Relaxed structures from a DFT study of one Mg atom on free-standing graphene with a six-atom hole (one ring) whose 6 rim atoms are replaced by O

They can include metastable forms and reference structures, such as a clean host or a free molecule. Learned potentials proposed many of the starting structures, and made any amorphous part.

A slab (C60MgO6), relaxed in r2SCAN+rVV10:
67
Lattice="14.7285 0 0 -7.3642 12.7552 0 0 0 14" pbc="T T F"
O 2.446 1.413 5.745
C 2.43 2.804 5.746
C 4.897 2.829 5.749
C 1.211 3.508 5.749
C 3.657 3.532 5.743
C 3.673 4.95 5.742
C 6.13 4.965 5.745
C 2.449 5.657 5.749
C 4.911 5.668 5.742
C 4.914 7.099 5.747
C 3.642 0.705 5.758
C 6.123 0.708 5.774
C 8.604 0.708 5.784
C 11.084 0.704 5.777
C 4.886 1.403 5.76
C 7.363 1.421 5.775
C 9.841 1.403 5.781
O 12.282 1.413 5.764
O -0.001 2.825 5.751
C 7.363 2.828 5.764
C 9.829 2.829 5.774
C 12.296 2.804 5.77
C -1.213 3.508 5.764
C 6.124 3.537 5.751
C 8.603 3.536 5.766
C 11.07 3.532 5.773
C -1.23 4.934 5.769
C 1.228 4.934 5.753
C 8.597 4.964 5.761
C 11.054 4.95 5.773
C -2.45 5.657 5.775
C -0.001 5.657 5.765
C 7.363 5.684 5.751
C 9.815 5.668 5.768
C -2.453 7.088 5.778
C -0.001 7.072 5.772
C 2.451 7.088 5.757
C 7.363 7.1 5.752
C 9.813 7.099 5.768
C -3.691 7.806 5.776
C -1.234 7.792 5.78
C 1.233 7.792 5.771
C 3.689 7.806 5.756
C 6.134 7.823 5.75
C 8.593 7.823 5.761
C -3.708 9.225 5.776
C -1.241 9.22 5.785
C 1.239 9.22 5.781
C 3.706 9.225 5.766
C 6.151 9.249 5.756
C 8.576 9.249 5.76
C -2.467 9.928 5.782
C -0.001 9.928 5.788
C 2.465 9.928 5.779
O 7.364 9.931 5.751
C -4.934 9.953 5.767
C 4.932 9.953 5.763
O -4.919 11.344 5.759
C -0.001 11.336 5.79
O 4.917 11.344 5.764
C -2.478 11.354 5.779
C 2.477 11.354 5.785
C -1.242 12.049 5.783
C 1.24 12.049 5.789
C -3.722 12.052 5.767
C 3.72 12.052 5.778
Mg 7.321 12.737 8.258

A slab (C60MgO6), relaxed in r2SCAN+rVV10:
67
Lattice="14.7285 0 0 -7.3642 12.7552 0 0 0 14" pbc="T T F"
O -0.003 2.825 5.747
O 4.915 11.344 5.75
C 3.641 0.705 5.766
C 6.121 0.708 5.773
C 8.602 0.708 5.769
C 11.083 0.705 5.76
O 2.443 1.413 5.757
C 4.884 1.403 5.772
C 7.361 1.421 5.774
C 9.839 1.403 5.767
O 12.28 1.413 5.755
C 2.428 2.804 5.762
C 4.895 2.829 5.773
C 7.361 2.828 5.777
C 9.827 2.829 5.771
C 12.295 2.804 5.76
C -1.215 3.508 5.756
C 1.209 3.508 5.757
C 3.655 3.532 5.768
C 6.122 3.537 5.777
C 8.601 3.537 5.776
C 11.068 3.532 5.767
C -1.232 4.934 5.758
C 1.226 4.934 5.757
C 3.671 4.95 5.766
C 6.128 4.965 5.776
C 8.595 4.965 5.777
C 11.052 4.95 5.768
C -2.452 5.657 5.763
C -0.003 5.657 5.755
C 2.447 5.657 5.76
C 4.909 5.668 5.77
C 7.361 5.684 5.777
C 9.814 5.668 5.773
C -2.455 7.088 5.763
C -0.003 7.073 5.755
C 2.449 7.088 5.758
C 4.912 7.1 5.767
C 7.361 7.1 5.774
C 9.811 7.099 5.772
C -3.693 7.806 5.768
C -1.236 7.792 5.759
C 1.231 7.792 5.755
C 3.688 7.806 5.76
C 6.132 7.823 5.769
C 8.591 7.823 5.772
C -3.709 9.225 5.766
C -1.243 9.22 5.76
C 1.237 9.22 5.756
C 3.704 9.225 5.758
C 6.149 9.249 5.763
C 8.574 9.249 5.767
C -2.469 9.928 5.764
C -0.003 9.928 5.76
C 2.463 9.928 5.756
O 7.362 9.932 5.76
C -4.936 9.953 5.765
C 4.93 9.953 5.758
O -4.921 11.344 5.755
C -0.003 11.336 5.765
C -2.48 11.354 5.767
C 2.475 11.354 5.759
C -1.244 12.049 5.769
C 1.238 12.049 5.765
C -3.724 12.052 5.765
C 3.718 12.052 5.757
Mg -7.285 12.731 8.253

A slab (C60MgO6), relaxed in r2SCAN+rVV10:
67
Lattice="14.7285 0 0 -7.3642 12.7552 0 0 0 14" pbc="T T F"
C 8.596 4.964 5.749
C 9.815 5.668 5.75
C 3.642 0.704 5.774
C 6.122 0.707 5.783
C 8.604 0.707 5.78
C 11.084 0.704 5.767
O 2.445 1.412 5.76
C 4.886 1.402 5.776
C 7.363 1.42 5.776
C 9.84 1.402 5.768
O 12.281 1.412 5.75
O -0.002 2.825 5.752
C 2.43 2.803 5.764
C 4.897 2.828 5.767
C 7.363 2.828 5.763
C 9.829 2.828 5.756
C 12.296 2.803 5.754
C -1.214 3.507 5.756
C 1.211 3.507 5.762
C 3.656 3.531 5.765
C 6.123 3.536 5.761
C 8.603 3.536 5.754
C 11.069 3.531 5.752
C -1.231 4.933 5.761
C 1.228 4.933 5.768
C 3.672 4.95 5.766
C 11.053 4.95 5.752
C 6.129 4.964 5.756
C -2.451 5.657 5.759
C -0.001 5.656 5.769
C 2.448 5.657 5.771
C 4.911 5.668 5.762
C 7.363 5.684 5.751
C -2.454 7.088 5.768
C -0.001 7.072 5.779
C 2.451 7.088 5.778
C 4.913 7.099 5.766
C 7.363 7.1 5.754
C 9.812 7.099 5.755
C -3.692 7.806 5.765
C -1.235 7.792 5.78
C 1.232 7.791 5.785
C 3.689 7.806 5.776
C 6.134 7.822 5.762
C 8.592 7.822 5.756
C -3.708 9.224 5.774
C -1.241 9.22 5.789
C 1.238 9.219 5.792
C 3.705 9.224 5.78
C 6.151 9.248 5.765
C 8.575 9.248 5.762
C -2.467 9.927 5.786
C -0.001 9.928 5.795
C 2.465 9.927 5.789
O 7.363 9.931 5.757
C -4.935 9.952 5.77
C 4.932 9.952 5.773
O -4.92 11.343 5.77
C -0.001 11.335 5.796
O 4.917 11.343 5.768
C -2.479 11.353 5.789
C 2.476 11.353 5.788
C -1.242 12.049 5.792
C 1.239 12.048 5.791
C -3.722 12.052 5.78
C 3.72 12.052 5.776
Mg 0.004 0.007 8.251

A slab (C60MgO6, net moment 1.5 μB), relaxed in r2SCAN+rVV10:
67
Lattice="14.7285 0 0 -7.3642 12.7552 0 0 0 14" pbc="T T F"
C 3.645 0.703 7.03
C 6.12 0.707 7.029
C 8.594 0.707 7.027
C 11.048 0.694 7.025
O 2.441 1.412 7.03
C 4.884 1.405 7.029
C 7.358 1.419 7.028
C 9.828 1.413 7.026
O 12.296 1.387 7.021
O -0.006 2.815 7.026
C 2.433 2.805 7.028
C 4.896 2.828 7.029
C 7.361 2.832 7.027
C 9.826 2.831 7.025
C 12.303 2.826 7.024
C -1.213 3.515 7.025
C 1.222 3.509 7.027
C 3.66 3.531 7.028
C 6.125 3.539 7.028
C 8.597 3.541 7.026
C 11.066 3.528 7.025
C -1.226 4.94 7.026
C 1.227 4.934 7.027
C 3.674 4.951 7.028
C 6.132 4.964 7.028
C 8.594 4.963 7.027
C 11.053 4.951 7.026
C -2.451 5.658 7.026
C 0.001 5.656 7.026
C 2.449 5.658 7.027
C 4.908 5.669 7.027
C 7.364 5.681 7.027
C 9.818 5.668 7.027
C -2.455 7.087 7.027
C -0.001 7.075 7.027
C 2.453 7.087 7.027
C 4.913 7.098 7.027
C 7.365 7.1 7.027
C 9.814 7.098 7.027
C -3.691 7.804 7.028
C -1.232 7.792 7.027
C 1.23 7.791 7.026
C 3.688 7.805 7.026
C 6.138 7.815 7.027
C 8.592 7.822 7.028
C -3.703 9.225 7.029
C -1.239 9.217 7.028
C 1.233 9.216 7.026
C 3.7 9.227 7.025
C 6.15 9.242 7.027
C 8.588 9.247 7.028
C -2.468 9.928 7.029
C -0.003 9.923 7.027
C 2.462 9.924 7.026
C 4.94 9.929 7.025
O 7.358 9.944 7.027
C -4.931 9.95 7.029
O -4.924 11.346 7.031
C -0.007 11.337 7.028
C 2.463 11.344 7.026
C -2.481 11.352 7.03
O 4.931 11.37 7.022
C -1.243 12.049 7.029
C 1.23 12.048 7.027
C -3.719 12.054 7.03
C 3.683 12.062 7.025
Mg 6.622 12.742 6.969

A slab (C60MgO6, net moment 1.5 μB), relaxed in r2SCAN+rVV10:
67
Lattice="14.7285 0 0 -7.3642 12.7552 0 0 0 14" pbc="T T F"
C 3.657 0.703 0.011
C 6.132 0.707 0.009
C 8.605 0.707 0.005
C 11.06 0.694 0.008
O 2.452 1.412 0.011
C 4.895 1.405 0.01
C 7.369 1.419 0.007
C 9.84 1.412 0.006
O 12.307 1.387 0.016
O 0.006 2.815 0.013
C 2.444 2.804 0.012
C 4.908 2.828 0.011
C 7.373 2.832 0.008
C 9.838 2.831 0.008
C 12.314 2.826 0.011
C -1.202 3.515 0.011
C 1.234 3.508 0.012
C 3.672 3.531 0.012
C 6.136 3.539 0.01
C 8.609 3.54 0.008
C 11.078 3.528 0.009
C -1.214 4.94 0.01
C 1.239 4.934 0.012
C 3.685 4.951 0.013
C 6.143 4.964 0.011
C 8.605 4.963 0.009
C 11.064 4.951 0.009
C -2.439 5.658 0.01
C 0.013 5.655 0.011
C 2.461 5.658 0.012
C 4.92 5.669 0.012
C 7.375 5.681 0.01
C 9.83 5.668 0.009
C -2.444 7.087 0.01
C 0.011 7.075 0.01
C 2.464 7.087 0.011
C 4.925 7.098 0.012
C 7.377 7.1 0.011
C 9.826 7.098 0.01
C -3.679 7.804 0.01
C -1.221 7.792 0.01
C 1.241 7.791 0.01
C 3.7 7.805 0.011
C 6.15 7.815 0.011
C 8.603 7.822 0.011
C -3.692 9.225 0.011
C -1.227 9.217 0.009
C 1.244 9.216 0.009
C 3.711 9.227 0.01
C 6.161 9.242 0.011
C 8.599 9.247 0.012
C -2.457 9.927 0.01
C 0.008 9.923 0.008
C 2.474 9.924 0.009
C 4.951 9.929 0.011
O 7.37 9.943 0.012
C -4.92 9.95 0.011
O -4.913 11.346 0.01
C 0.004 11.337 0.007
C 2.474 11.344 0.007
C -2.47 11.352 0.01
O 4.942 11.369 0.016
C -1.232 12.049 0.008
C 1.241 12.048 0.005
C -3.707 12.054 0.011
C 3.695 12.062 0.008
Mg 6.635 12.741 0.049
